Relaxed surfaces of CsSn3Se6 (P-31m)

Miller indices refer to the conventional cell with roughly a = 6.7 Å, c = 8.9 Å. A slab's termination, or an adsorbate's site, needn't be the most stable one. Unless it was free, the lattice is the bulk crystal's, which may come from another functional.

A (2-1-14) slab (6 Cs, 36 Se and 18 Sn atoms), relaxed in r2SCAN+rVV10:
60
Lattice="11.634 0 0 0 16.0763 0 0 0 27.0796" pbc="T T F"
Se 0 1.582 7.938
Se 3.803 0.489 8.347
Se 7.831 0.489 8.347
Cs 5.817 10.295 9.046
Sn 5.817 2.052 9.236
Se 3.936 4.005 9.351
Se 7.698 4.005 9.351
Sn 1.874 2.434 9.564
Sn 9.76 2.434 9.564
Se 2.146 13.352 10.005
Se 9.488 13.352 10.005
Se 5.817 13.626 10.014
Sn 0 15.233 10.515
Se 0 3.964 10.704
Sn 3.844 15.299 10.715
Sn 7.79 15.299 10.715
Cs 0 7.393 10.778
Se 5.817 0.943 11.608
Se 2.098 0.994 11.69
Se 9.536 0.994 11.69
Se 0 10.768 11.836
Se 3.816 10.621 11.988
Se 7.818 10.621 11.988
Sn 1.947 12.52 12.535
Sn 9.687 12.52 12.535
Cs 5.817 4.357 12.633
Sn 5.817 12.501 12.641
Se 0 14.291 13.147
Se 3.825 14.316 13.29
Se 7.809 14.316 13.29
Se 1.992 7.893 13.789
Se 9.642 7.893 13.789
Se 5.817 7.918 13.933
Cs 0 1.775 14.447
Sn 0 9.708 14.438
Sn 3.87 9.689 14.545
Sn 7.764 9.689 14.545
Se 2.001 11.588 15.091
Se 9.633 11.588 15.091
Se 5.817 11.441 15.244
Se 3.719 5.139 15.39
Se 7.915 5.139 15.39
Se 0 5.19 15.472
Cs 5.817 14.817 16.302
Se 5.817 2.169 16.376
Sn 1.973 6.91 16.365
Sn 9.661 6.91 16.365
Sn 5.817 6.976 16.565
Se 0 8.583 17.065
Se 3.671 8.857 17.075
Se 7.963 8.857 17.075
Sn 3.943 3.699 17.516
Sn 7.691 3.699 17.516
Se 1.881 2.127 17.728
Se 9.753 2.127 17.728
Sn 0 4.081 17.843
Cs 0 11.914 18.034
Se 2.014 5.644 18.732
Se 9.62 5.644 18.732
Se 5.817 4.551 19.141

A (10-11) slab (6 Cs, 36 Se and 18 Sn atoms), relaxed in r2SCAN+rVV10 with the first 22 atoms held:
60
Lattice="11.0949 0 0 -4.0664 12.8035 0 0 0 30.9533" pbc="T T F"
Sn 7.028 2.232 13.048
Sn 4.995 8.634 13.048
Se 5.075 0.407 13.84
Se 3.042 6.808 13.84
Se 8.982 0.442 13.917
Se 6.949 6.844 13.917
Sn 4.995 5.11 14.667
Sn 2.962 11.512 14.667
Se 3.095 3.302 15.375
Se 1.062 9.703 15.375
Cs -0.552 3.348 15.477
Cs -2.585 9.75 15.477
Se 6.896 3.395 15.579
Se 4.862 9.797 15.579
Sn 4.995 1.587 16.286
Sn 2.962 7.988 16.286
Se 1.009 6.254 17.036
Se -1.024 12.656 17.036
Se 4.915 6.29 17.114
Se 2.882 12.692 17.114
Sn 2.962 4.465 17.906
Sn 0.929 10.866 17.906
Sn 6.697 12.636 8.052
Se -2.437 10.924 8.688
Se 7.783 4.505 9.101
Se 4.954 10.85 9.059
Se 1.07 4.344 9.52
Sn 9.93 3.601 10.15
Cs 1.455 7.774 10.098
Sn 7.197 9.438 10.164
Se 5.35 7.505 10.43
Se 10.723 1.1 10.54
Cs 3.235 1.385 10.554
Se 6.966 1.1 10.668
Se -2.063 7.785 10.979
Sn 7.283 5.827 11.361
Sn 4.731 12.213 11.361
Se 5.228 4.067 12.175
Se 2.995 10.328 12.229
Se 6.803 10.673 12.401
Se 9.08 4.143 12.556
Se -1.122 8.955 18.397
Se 1.155 2.426 18.552
Se 4.962 2.77 18.724
Se 2.73 9.032 18.778
Sn 3.227 0.886 19.592
Sn 0.674 7.271 19.592
Se -1.074 5.313 19.974
Se 0.992 11.999 20.285
Cs 4.722 11.714 20.399
Se -2.765 11.999 20.413
Se 2.607 5.593 20.523
Sn 0.76 3.66 20.789
Sn -1.973 9.498 20.803
Cs 6.503 5.325 20.856
Se 6.888 8.755 21.433
Se 3.003 2.249 21.894
Se 0.174 8.593 21.853
Se 10.394 2.174 22.265
Sn 1.261 0.462 22.901

A (0001) slab (4 Cs, 24 Se and 12 Sn atoms), relaxed in r2SCAN+rVV10:
40
Lattice="6.7169 0 0 0 11.634 0 0 0 34.0413" pbc="T T F"
Cs 0.024 0 8.498
Se 4.391 0 11.019
Se 1.177 2.023 11.025
Se 4.494 3.851 11.006
Se 1.088 5.817 11.003
Se 4.494 7.783 11.006
Se 1.177 9.611 11.025
Sn 0.023 0 12.644
Sn 3.382 1.962 12.616
Sn 6.706 3.902 12.578
Sn 3.348 5.817 12.551
Sn 6.706 7.732 12.578
Sn 3.382 9.672 12.616
Se 2.347 0 14.197
Se 5.577 2.028 14.196
Se 2.214 3.864 14.161
Se 5.619 5.817 14.16
Se 2.214 7.77 14.161
Se 5.577 9.606 14.196
Cs 6.704 0 17.014
Cs 3.372 5.817 17.027
Se 4.498 3.789 19.845
Se 1.012 5.817 19.844
Se 4.498 7.845 19.845
Se 4.457 0 19.882
Se 1.144 1.953 19.881
Se 1.144 9.681 19.881
Sn 6.693 3.855 21.425
Sn 3.335 5.817 21.397
Sn 6.693 7.779 21.425
Sn 0.011 0 21.49
Sn 3.369 1.915 21.463
Sn 3.369 9.719 21.463
Se 2.27 0 23.038
Se 5.581 1.966 23.035
Se 2.182 3.794 23.016
Se 5.685 5.817 23.022
Se 2.182 7.84 23.016
Se 5.581 9.668 23.035
Cs 3.334 5.817 25.543

A (2-1-13) slab (10 Cs, 60 Se and 30 Sn atoms), relaxed in r2SCAN+rVV10 with the first 34 atoms held:
100
Lattice="14.6058 0 0 5.339 21.343 0 0 0 27.4482" pbc="T T F"
Se 7.879 1.252 11.942
Se 6.295 4.902 11.942
Se 3.246 11.924 11.942
Se 16.267 15.573 11.942
Se 4.71 8.387 12
Se 14.682 19.058 12
Cs 8.008 9.819 12.617
Cs 17.981 20.49 12.617
Se 1.335 0.58 13.235
Se 11.307 11.251 13.235
Se 14.356 4.064 13.293
Se 12.771 7.714 13.293
Se 9.722 14.736 13.293
Se 8.138 18.385 13.293
Sn 2.25 3.091 13.724
Sn 15.311 6.648 13.724
Sn 13.767 10.205 13.724
Sn 12.222 13.762 13.724
Sn 10.678 17.319 13.724
Sn 9.134 20.877 13.724
Se 4.71 2.045 14.213
Se 3.246 5.582 14.156
Se 16.267 9.232 14.156
Se 14.682 12.716 14.213
Se 13.218 16.254 14.156
Se 11.634 19.903 14.156
Cs 8.008 3.477 14.831
Cs 17.981 14.149 14.831
Se 11.307 4.909 15.449
Se 6.674 15.581 15.449
Se 12.771 1.372 15.506
Se 9.722 8.394 15.506
Se 8.138 12.044 15.506
Se 5.089 19.066 15.506
Cs 3.564 1.542 8.19
Se 6.831 2.966 8.155
Se 15.97 13.28 8.779
Se 4.516 6.076 8.855
Se 2.839 9.693 8.871
Se 14.366 16.797 8.869
Se 12.863 20.5 8.852
Se 10.962 0.482 9.221
Se 7.826 7.679 9.215
Se 6.24 11.116 9.232
Se 4.72 14.735 9.245
Se 17.736 18.315 9.243
Sn 5.331 8.637 9.447
Sn 3.843 12.23 9.422
Sn 16.903 15.801 9.426
Sn 15.296 19.342 9.444
Sn 8.707 1.723 9.543
Sn 7.206 5.185 9.541
Se 9.59 4.162 10.141
Cs 12.742 5.608 10.328
Cs 7.902 16.05 10.461
Se 15.972 6.978 11.002
Se 14.374 10.396 11.043
Se 12.776 14.072 11.042
Se 11.344 17.563 10.999
Se 2.559 3.476 11.055
Se 9.619 20.844 11.056
Sn 3.779 5.821 11.449
Sn 15.246 12.962 11.445
Sn 12.162 20.122 11.443
Sn 5.255 2.281 11.488
Sn 16.831 9.445 11.508
Sn 13.747 16.521 11.502
Sn 13.791 3.851 15.941
Sn 7.609 18.118 15.946
Sn 0.771 0.334 16.003
Sn 12.238 7.475 15.999
Sn 10.762 11.015 15.96
Sn 9.194 14.517 16.005
Se 1.643 2.9 16.405
Se 14.65 6.318 16.446
Se 13.458 9.82 16.393
Se 11.737 13.795 16.392
Se 10.012 17.076 16.45
Se 8.58 20.567 16.406
Cs 13.454 18.589 16.987
Cs 3.275 7.688 17.121
Se 6.427 9.134 17.307
Sn 8.811 8.111 17.907
Sn 7.31 11.573 17.906
Sn 12.174 1.065 18.027
Sn 10.686 4.659 18.001
Sn 6.06 15.297 18.004
Sn 19.059 18.838 18.022
Se 9.777 2.18 18.216
Se 8.191 5.617 18.234
Se 5.055 12.814 18.227
Se 18.226 16.324 18.205
Se 16.636 19.904 18.204
Se 13.178 3.603 18.577
Se 11.501 7.22 18.594
Se 8.493 14.139 18.596
Se 6.99 17.842 18.579
Se 0.047 0.016 18.669
Se 9.186 10.33 19.293
Cs 12.453 11.754 19.258

A (2-1-13) slab (5 Cs, 30 Se and 15 Sn atoms), relaxed in r2SCAN+rVV10 with the first 17 atoms held:
50
Lattice="11.634 0 0 5.817 13.3975 0 0 0 26.8305" pbc="T T F"
Sn 3.878 5.821 11.51
Sn 7.756 5.821 11.51
Sn 11.634 5.821 11.51
Se 9.644 7.726 11.942
Se 13.623 7.726 11.942
Se 5.817 7.66 12
Cs 5.817 11.256 12.617
Se 11.634 1.455 13.235
Se 3.827 1.389 13.293
Se 7.807 1.389 13.293
Sn 1.939 3.295 13.724
Sn 5.817 3.295 13.724
Sn 9.695 3.295 13.724
Se 11.634 5.135 14.213
Se 3.827 5.2 14.156
Se 7.807 5.2 14.156
Cs 11.634 8.731 14.831
Se 11.634 7.429 8.158
Cs 11.634 3.878 8.269
Se 3.747 6.558 8.887
Se 7.887 6.558 8.887
Se 7.724 10.269 9.228
Se 15.544 10.269 9.228
Sn 5.817 8.344 9.404
Sn 9.734 8.666 9.526
Sn 13.534 8.666 9.526
Se 11.634 10.442 10.118
Cs 5.817 0.51 10.394
Se 5.817 4.066 10.992
Se 2.18 3.781 11.082
Se 9.454 3.781 11.082
Se 7.838 12.276 15.315
Se 11.634 12.324 15.335
Se 15.43 12.276 15.315
Sn 3.874 0.791 15.917
Sn 7.76 0.791 15.917
Sn 11.634 0.801 15.932
Se 1.99 2.628 16.4
Se 9.644 2.628 16.4
Se 5.817 2.581 16.451
Cs 5.817 6.219 17.083
Sn 7.761 11.5 17.804
Sn 15.507 11.5 17.804
Se 5.817 9.707 17.885
Sn 11.634 11.578 17.871
Se 9.716 9.751 18.034
Se 13.552 9.751 18.034
Se 3.844 0.024 18.498
Se 7.79 0.024 18.498
Se 5.817 13.307 18.554

A (3-1-23) slab (6 Cs, 36 Se and 18 Sn atoms), relaxed in r2SCAN+rVV10 with the first 23 atoms held:
60
Lattice="11.0949 0 0 -2.0332 17.6545 0 0 0 26.6898" pbc="T T F"
Se 5.075 14.269 11.37
Se 8.982 14.282 11.454
Sn 7.028 12.309 11.713
Se 5.075 10.336 11.972
Se 8.982 10.349 12.056
Sn 7.028 8.476 12.3
Se 5.128 6.542 12.483
Cs 1.481 6.559 12.594
Se 8.929 6.576 12.705
Sn 7.028 4.643 12.887
Se 5.075 2.77 13.131
Se 8.982 2.782 13.215
Sn 7.028 0.809 13.474
Se 3.042 16.491 13.734
Se 6.949 16.504 13.818
Sn 4.995 14.631 14.062
Se 3.095 12.697 14.244
Cs -0.552 12.714 14.355
Se 6.896 12.731 14.466
Sn 4.995 10.797 14.649
Se 3.042 8.924 14.893
Se 6.949 8.937 14.977
Sn 4.995 6.964 15.236
Se -0.321 15.517 8.008
Sn 8.969 17.492 8.102
Se 7.06 15.594 8.434
Se -0.323 11.779 8.602
Se 7.152 11.841 8.943
Sn 9.094 13.777 8.909
Cs 3.329 11.906 9.124
Se -0.267 7.996 9.273
Sn 9.114 9.948 9.48
Se 7.146 8.081 9.602
Se -0.077 4.421 9.99
Sn 9.138 6.173 10.104
Se 7.056 4.445 10.205
Sn 9.162 2.463 10.473
Cs 3.458 0.06 10.709
Se 7.044 0.302 10.805
Se 11.036 0.262 10.838
Sn 6.975 16.21 11.087
Se 2.976 5.077 15.26
Se 6.836 4.992 15.546
Sn 4.778 3.058 15.931
Se 3.001 1.088 16.003
Cs 10.511 1.172 16.329
Sn 2.799 16.909 16.266
Se 6.71 1.193 16.385
Se 4.875 15.08 16.723
Sn 2.979 13.093 16.869
Se 1.24 15.033 17.209
Se 4.956 11.316 17.359
Sn 3.122 9.282 17.482
Se 1.315 11.241 17.658
Sn 2.269 5.109 17.795
Cs 8.983 6.968 17.781
Se 5.143 7.592 17.774
Se 0.073 4.082 18.109
Se 4.437 3.885 18.432
Se 1.519 7.505 18.488

A (11-21) slab (8 Cs, 48 Se and 24 Sn atoms), relaxed in r2SCAN+rVV10 with the first 34 atoms held:
80
Lattice="11.0949 0 0 -1.1044 19.8136 0 0 0 28.9364" pbc="T T F"
Se 3.095 6.4 12.833
Se 1.009 9.789 12.833
Se 8.09 16.307 12.833
Se 6.004 19.695 12.833
Se 5.075 3.125 12.914
Cs 10.543 6.491 12.899
Se 4.915 9.858 12.883
Se 10.07 13.032 12.914
Cs 4.443 16.398 12.899
Se 9.911 19.764 12.883
Se 8.982 3.194 12.965
Se 6.896 6.582 12.965
Se 2.882 13.101 12.965
Se 0.796 16.489 12.965
Sn 7.028 2.05 14.468
Sn 4.995 5.353 14.468
Sn 2.962 8.655 14.468
Sn 0.929 11.957 14.468
Sn 9.991 15.259 14.468
Sn 7.957 18.562 14.468
Se 5.128 0.821 15.972
Cs 1.481 0.912 16.038
Se 3.042 4.209 15.972
Se 6.949 4.278 16.022
Se 10.123 10.728 15.972
Cs 6.476 10.819 16.038
Se 8.037 14.116 15.972
Se 0.849 14.185 16.022
Se 8.929 1.003 16.104
Se 1.009 7.452 16.054
Se 4.915 7.521 16.104
Se 2.829 10.91 16.104
Se 6.004 17.359 16.054
Se 9.911 17.428 16.104
Sn 8.976 3.281 8.203
Sn -1.051 19.648 8.235
Sn 7.072 6.784 8.29
Se 10.895 2.184 9.734
Se 3.104 14.764 9.748
Se 7.122 2.123 9.822
Se 8.948 5.439 9.802
Se 5.147 5.451 9.752
Se 3.053 8.775 9.76
Se 4.401 12.796 9.839
Se 10.15 15.271 9.777
Se 8.063 18.583 9.783
Se 0.83 18.691 9.801
Cs 3.415 2.121 9.929
Se 0.665 11.809 9.903
Se 7.048 8.774 9.981
Cs 8.039 12.252 10.005
Sn 2.827 10.986 11.112
Sn 4.957 7.791 11.223
Sn 0.92 14.078 11.16
Sn 10.11 17.442 11.23
Sn 9.089 0.966 11.348
Sn 7.017 4.384 11.401
Sn 9.96 13.019 17.535
Sn 0.982 9.642 17.596
Sn 2.996 6.232 17.712
Sn 7.827 16.371 17.711
Sn 5.119 2.995 17.778
Sn 5.92 19.692 17.807
Se 5.989 14.938 18.937
Cs 2.469 15.684 18.94
Cs 8.572 5.401 18.967
Se 3.547 19.113 19.031
Se 7.228 2.147 19.066
Se 1.07 5.194 19.143
Se 2.925 8.582 19.145
Se 8.157 11.766 19.145
Se 0.861 11.956 19.09
Se 3.515 1.361 19.187
Se 4.918 5.201 19.159
Se 10.206 8.607 19.24
Se 9.822 15.169 19.186
Se 7.781 18.506 19.183
Sn 7.762 14.045 20.64
Sn 1.094 7.297 20.716
Sn 10.112 10.833 20.744

A (3-1-21) slab (10 Cs, 60 Se and 30 Sn atoms), relaxed in r2SCAN+rVV10 with the first 38 atoms held:
100
Lattice="17.7712 0 0 -5.0775 18.2005 0 0 0 27.069" pbc="T T F"
Se 3.44 3.309 11.749
Se 9.787 12.409 11.749
Se 13.128 0.074 11.838
Se 1.704 9.174 11.838
Sn 15.232 1.771 12.112
Sn 3.808 10.871 12.112
Se 9.353 0.228 12.457
Se -0.467 3.491 12.479
Cs 7.616 6.409 12.468
Se -2.072 9.328 12.457
Se 5.88 12.591 12.479
Cs -3.808 15.51 12.468
Sn 11.424 1.948 12.823
Sn 0 11.048 12.823
Se 13.529 3.645 13.097
Se 2.105 12.745 13.097
Se 5.446 0.409 13.187
Se 11.792 9.51 13.187
Sn 7.616 2.125 13.534
Sn 13.963 11.225 13.534
Se 9.787 3.84 13.882
Se -1.637 12.94 13.882
Se 1.704 0.605 13.972
Se 8.05 9.705 13.972
Sn 3.808 2.302 14.246
Sn 10.155 11.402 14.246
Se 15.7 0.759 14.59
Se 5.88 4.022 14.612
Cs 13.963 6.94 14.601
Se 4.275 9.859 14.59
Se 12.227 13.122 14.612
Cs 2.539 16.041 14.601
Sn 0 2.479 14.957
Sn 6.347 11.579 14.957
Se 2.105 4.176 15.231
Se 8.451 13.276 15.231
Se 11.792 0.941 15.32
Se 0.368 10.041 15.32
Se 2.647 8.554 8.026
Sn 4.827 10.019 8.402
Sn 16.469 1.376 8.511
Se -0.97 9.075 8.485
Se 10.144 11.951 8.508
Se 7.869 11.421 8.744
Se 5.208 17.646 8.709
Se 0.946 2.73 8.861
Sn 12.58 0.913 9.205
Se 13.114 9.127 9.152
Se 1.497 18.124 9.209
Sn 1.208 10.151 9.432
Se 3.26 11.908 9.621
Se 14.848 3.087 9.838
Cs 0.616 6.031 10.028
Sn 8.776 0.991 10.051
Sn -2.569 10.354 10.085
Cs 7.423 14.886 10.057
Se 10.883 2.775 10.235
Se -2.145 18.027 10.337
Se -0.472 12.122 10.394
Cs 12.243 6.011 10.534
Se 9.441 8.639 10.524
Sn 11.298 10.482 10.495
Sn 5.041 1.278 10.772
Se 16.897 0.01 10.919
Se 7.141 3.062 10.935
Se 5.508 9.088 10.945
Se 13.489 12.238 10.98
Sn 1.276 1.675 11.2
Sn 7.76 10.586 11.328
Sn 13.841 2.743 15.783
Sn 2.506 11.745 15.78
Se 14.408 10.237 16.007
Se 16.087 4.278 16.095
Se 4.667 13.402 16.079
Se 8.137 1.144 16.26
Sn -1.23 11.989 16.282
Sn 10.325 2.945 16.572
Se 12.256 4.684 16.558
Se 4.235 1.231 16.652
Se 0.792 13.555 16.728
Se 10.657 10.54 16.848
Sn 6.566 3.11 16.987
Sn 12.704 12.282 17.03
Cs -3.424 16.443 17.032
Cs 8.738 16.606 16.992
Cs 3.894 7.35 17.209
Se 6.773 10.426 17.291
Se 0.487 1.578 17.57
Sn 2.677 3.215 17.622
Se 8.576 4.572 17.628
Sn 8.968 12.447 17.836
Se 2.868 10.664 18.115
Se -2.784 13.073 18.056
Se 11.369 14.113 18.181
Se 13.777 1.816 18.32
Sn 5.039 12.119 18.518
Se 11.475 1.433 18.574
Sn -0.972 3.6 18.708
Se 4.909 4.114 18.681
Se 1.332 4.924 18.98

A (3-1-22) slab (6 Cs, 36 Se and 18 Sn atoms), relaxed in r2SCAN+rVV10 with the first 22 atoms held:
60
Lattice="11.0949 0 0 -2.9621 15.801 0 0 0 27.7321" pbc="T T F"
Se 7.57 7.036 11.67
Se -0.366 4.96 12.126
Sn -0.929 7.616 12.226
Se -1.544 10.263 12.24
Cs 2.585 2.952 12.882
Se 1.667 8.122 12.851
Sn 1.104 10.853 12.882
Se 0.542 13.584 12.913
Se 3.753 11.443 13.524
Sn 3.138 14.089 13.538
Se 5.537 0.945 13.638
Se 5.733 14.669 14.094
Sn 8.133 1.525 14.194
Se 7.517 4.171 14.208
Se -0.366 2.03 14.819
Sn 10.166 4.761 14.85
Se 9.603 7.492 14.881
Cs 8.685 12.662 14.85
Se 1.72 5.351 15.492
Sn 1.104 7.997 15.506
Se 0.542 10.654 15.606
Se 3.7 8.577 16.062
Se 5.892 6.929 7.977
Sn 6.24 3.981 8.136
Se 7.021 1.206 8.327
Se 7.945 9.866 8.545
Se 8.79 4.643 8.91
Sn 8.102 7.284 9.087
Se -1.108 13.072 9.072
Cs 6.952 15.119 9.154
Se -0.315 7.798 9.599
Sn -0.932 10.5 9.696
Se 3.538 0.566 10.153
Se 1.692 11.086 10.206
Sn 0.997 13.821 10.372
Cs 4.722 9.108 10.613
Sn 6.079 1.131 10.685
Se 5.562 3.815 10.845
Se 3.648 14.22 10.864
Sn 8.133 4.323 11.517
Se 8.716 1.689 11.607
Se 2.555 13.925 16.125
Sn 3.138 11.291 16.215
Se 7.622 1.393 16.868
Se 5.708 11.799 16.887
Sn 5.191 14.482 17.047
Cs 6.548 6.506 17.119
Sn 10.273 1.793 17.36
Se 9.578 4.528 17.526
Se 7.732 15.048 17.579
Sn 1.108 5.114 18.036
Se 0.49 7.816 18.133
Cs 4.319 0.495 18.578
Sn 3.168 8.329 18.645
Se 1.283 2.542 18.66
Se 2.481 10.97 18.822
Se 3.325 5.748 19.188
Se 4.25 14.407 19.406
Sn 5.03 11.633 19.596
Se 5.379 8.684 19.755

A (3-1-21) slab (10 Cs, 60 Se and 30 Sn atoms), relaxed in r2SCAN+rVV10 with the first 38 atoms held:
100
Lattice="14.6058 0 0 -1.4112 22.1449 0 0 0 27.069" pbc="T T F"
Se 0.629 4.732 11.749
Se -0.076 15.804 11.749
Se 10.222 8.237 11.838
Se 9.517 19.309 11.838
Sn 10.811 10.876 12.112
Sn 10.106 21.948 12.112
Se 12.066 2.439 12.479
Se 7.174 6.005 12.457
Cs 1.964 9.759 12.468
Se 11.36 13.512 12.479
Se 6.468 17.078 12.457
Cs 1.258 20.831 12.468
Sn 7.722 8.641 12.823
Sn 7.017 19.714 12.823
Se 9.017 0.208 13.097
Se 8.311 11.28 13.097
Se 4.004 3.713 13.187
Se 3.299 14.786 13.187
Sn 4.633 6.407 13.534
Sn 3.928 17.48 13.534
Se 5.263 9.101 13.882
Se 4.557 20.174 13.882
Se 0.956 1.535 13.972
Se 0.25 12.607 13.972
Sn 1.544 4.173 14.246
Sn 0.839 15.246 14.246
Cs 7.303 3.056 14.601
Se 2.093 6.809 14.612
Se 11.807 10.375 14.59
Cs 6.597 14.128 14.601
Se 1.388 17.882 14.612
Se 11.102 21.448 14.59
Sn 13.061 1.939 14.957
Sn 12.356 13.011 14.957
Se 13.65 4.577 15.231
Se 12.945 15.65 15.231
Se 8.638 8.083 15.32
Se 7.932 19.155 15.32
Se 11.283 8.113 8.093
Se 7.964 6.554 8.348
Sn 12.273 10.578 8.36
Sn 12.765 0.257 8.516
Se 0.356 15.621 8.471
Se 13.474 13.837 8.814
Se 13.509 2.772 8.888
Se 7.822 16.875 8.918
Se 4.411 15.378 8.97
Sn 8.599 19.612 9.222
Sn 9.173 8.631 9.446
Se 5.448 3.845 9.481
Se 9.876 11.272 9.497
Se 10.401 0.47 9.818
Cs 10.61 4.579 9.936
Sn 5.589 17.418 10.036
Sn 6.099 6.272 10.085
Cs 6.811 13.051 10.085
Cs 11.364 16.521 10.067
Se 2.336 1.724 10.202
Se 6.093 20.059 10.22
Se 6.715 9.194 10.417
Se 1.971 12.687 10.521
Sn 2.249 15.286 10.454
Se 3.597 6.794 10.673
Sn 3.201 4.077 10.773
Se 12.528 21.634 10.932
Se 13.265 10.517 10.983
Se 2.983 17.93 11.031
Sn -0.073 2.158 11.179
Sn -0.525 13.104 11.329
Sn 8.381 21.856 15.74
Sn 9.34 10.656 15.89
Se 4.873 17.029 16.038
Se 10.608 2.298 16.086
Se 9.934 13.326 16.137
Sn 6.066 8.738 16.296
Se 5.669 6.02 16.396
Se 7.296 0.128 16.548
Sn 5.607 19.674 16.615
Se 2.552 3.621 16.652
Se 1.763 14.901 16.849
Se 6.931 11.091 16.867
Sn 3.167 6.543 16.984
Sn 2.267 17.541 17.033
Cs 11.097 18.439 17.002
Cs 1.045 21.909 16.984
Cs 13.263 8.235 17.133
Se 13.472 12.345 17.251
Se 13.997 1.542 17.572
Sn 0.094 4.184 17.623
Se 3.819 8.969 17.588
Sn -0.743 15.347 17.847
Se 3.445 19.582 18.099
Se 10.364 10.042 18.181
Se 0.033 18.085 18.151
Se 8.987 21.122 18.255
Sn 11.108 12.557 18.553
Se 7.499 19.338 18.598
Sn 11.599 2.237 18.709
Se 1.303 6.261 18.721
Se 12.59 4.702 18.976

A (11-20) slab (6 Cs, 36 Se and 18 Sn atoms), relaxed in r2SCAN+rVV10:
60
Lattice="8.8307 0 0 0 11.634 0 0 0 35.4695" pbc="T T F"
Se 1.933 1.858 8.072
Se 1.933 9.776 8.072
Se 3.079 5.817 8.561
Se 8.294 5.817 9.171
Sn 1.352 4.008 9.38
Sn 1.352 7.626 9.38
Sn 0.671 0 9.568
Cs 4.848 0 9.77
Se 7.842 2.028 10.318
Se 7.842 9.606 10.318
Cs 5.201 5.817 11.597
Se 2.102 3.723 11.838
Se 2.102 7.911 11.838
Se 1.917 0 11.867
Sn 0.198 5.817 12.648
Sn 0.17 1.973 12.721
Sn 0.17 9.661 12.721
Se 7.424 0 13.664
Se 7.307 3.713 13.825
Se 7.307 7.921 13.825
Se 1.649 2.003 15.008
Se 1.596 5.817 15.001
Se 1.649 9.631 15.008
Cs 4.509 0 15.981
Sn 8.825 3.896 16.038
Sn 8.825 7.738 16.038
Sn 0.061 0 16.074
Se 7.212 5.817 17.075
Se 7.293 1.981 17.197
Se 7.293 9.653 17.197
Se 1.538 3.836 18.272
Se 1.538 7.798 18.272
Se 1.619 0 18.395
Sn 0.006 1.921 19.431
Sn 8.77 5.817 19.395
Sn 0.006 9.713 19.431
Cs 4.322 5.817 19.488
Se 7.234 0 20.468
Se 7.181 3.814 20.462
Se 7.181 7.82 20.462
Se 1.523 2.104 21.644
Se 1.523 9.53 21.644
Se 1.406 5.817 21.806
Sn 8.661 3.844 22.748
Sn 8.661 7.79 22.748
Sn 8.632 0 22.822
Se 6.728 2.094 23.632
Se 6.913 5.817 23.603
Se 6.728 9.54 23.632
Cs 3.63 0 23.873
Se 0.989 3.789 25.152
Se 0.989 7.845 25.152
Cs 3.983 5.817 25.699
Sn 8.159 5.817 25.901
Sn 7.478 1.809 26.089
Sn 7.478 9.825 26.089
Se 0.537 0 26.298
Se 5.752 0 26.908
Se 6.897 3.959 27.398
Se 6.897 7.675 27.398

A (2-1-12) slab (4 Cs, 24 Se and 12 Sn atoms), relaxed in r2SCAN+rVV10 with the first 20 atoms held:
40
Lattice="11.0949 0 0 0 11.634 0 0 0 24.6236" pbc="T T F"
Se 1.009 1.99 10.933
Se 1.062 5.817 10.863
Se 1.009 9.644 10.933
Sn 2.962 0 10.975
Se 4.915 1.99 11.018
Sn 2.962 3.878 10.975
Cs 8.51 5.817 10.975
Sn 2.962 7.756 10.975
Se 4.915 9.644 11.018
Se 4.862 5.817 11.088
Se 10.123 0 13.536
Cs 6.476 0 13.648
Sn 0.929 1.939 13.648
Se 10.07 3.827 13.606
Sn 0.929 5.817 13.648
Se 10.07 7.807 13.606
Sn 0.929 9.695 13.648
Se 2.882 3.827 13.691
Se 2.882 7.807 13.691
Se 2.829 0 13.761
Se 6.742 0 7.839
Se 6.792 3.915 7.926
Se 6.792 7.719 7.926
Se 3.053 0 8.208
Se 3.035 3.885 8.258
Se 3.035 7.749 8.258
Cs 10.372 0 8.351
Sn 5.053 1.968 8.396
Sn 5.033 5.817 8.43
Sn 5.053 9.666 8.396
Sn 9.953 0 16.193
Sn 9.933 3.849 16.228
Sn 9.933 7.785 16.228
Cs 4.614 5.817 16.273
Se 0.856 1.932 16.366
Se 0.838 5.817 16.415
Se 0.856 9.702 16.366
Se 8.194 1.902 16.698
Se 8.194 9.732 16.698
Se 8.243 5.817 16.785

A (3-1-23) slab (6 Cs, 36 Se and 18 Sn atoms), relaxed in r2SCAN+rVV10 with the first 23 atoms held:
60
Lattice="11.0949 0 0 -2.0332 17.6545 0 0 0 26.7051" pbc="T T F"
Se 5.075 10.336 11.385
Se 8.982 10.349 11.469
Sn 7.028 8.476 11.713
Se 5.128 6.542 11.896
Cs 1.481 6.559 12.007
Se 8.929 6.576 12.118
Sn 7.028 4.643 12.3
Se 5.075 2.77 12.544
Se 8.982 2.782 12.628
Sn 7.028 0.809 12.887
Se 3.042 16.491 13.146
Se 6.949 16.504 13.231
Sn 4.995 14.631 13.474
Se 3.095 12.697 13.657
Cs -0.552 12.714 13.768
Se 6.896 12.731 13.879
Sn 4.995 10.797 14.062
Se 3.042 8.924 14.305
Se 6.949 8.937 14.39
Sn 4.995 6.964 14.649
Se 3.042 4.991 14.908
Se 6.949 5.004 14.992
Sn 4.995 3.131 15.236
Se -0.465 11.675 7.8
Sn 8.894 13.688 8.103
Se 6.985 11.801 8.472
Se -0.226 7.985 8.758
Cs 3.067 11.675 8.79
Sn 9.095 9.916 8.894
Se 7.13 8.03 9.01
Se -0.21 4.284 9.313
Sn 9.128 6.183 9.508
Se 7.166 4.283 9.575
Se 10.97 0.628 9.88
Sn 9.171 2.435 10.06
Se 7.056 0.62 10.225
Cs 3.335 0.492 10.393
Sn 7.126 16.252 10.415
Se 9.082 14.03 10.81
Se 4.981 14.088 10.845
Sn 6.987 12.377 11.124
Se 3.151 1.277 15.166
Se 6.901 1.219 15.524
Cs 10.565 1.224 15.619
Se 0.557 15.635 15.923
Sn 3.018 16.841 15.902
Se 4.916 15.043 16.117
Sn 2.761 12.907 16.5
Se 4.799 11.071 16.769
Sn 2.874 9.078 16.897
Se 0.926 10.691 17.074
Cs 8.945 8.271 17.325
Se 4.873 7.33 17.405
Sn 2.955 5.205 17.504
Se -0.535 16.698 17.714
Sn 2.982 1.324 17.767
Se 4.921 3.518 17.9
Se 1.308 7.137 17.905
Se 1.314 3.181 18.343
Se 3.018 17.609 18.423
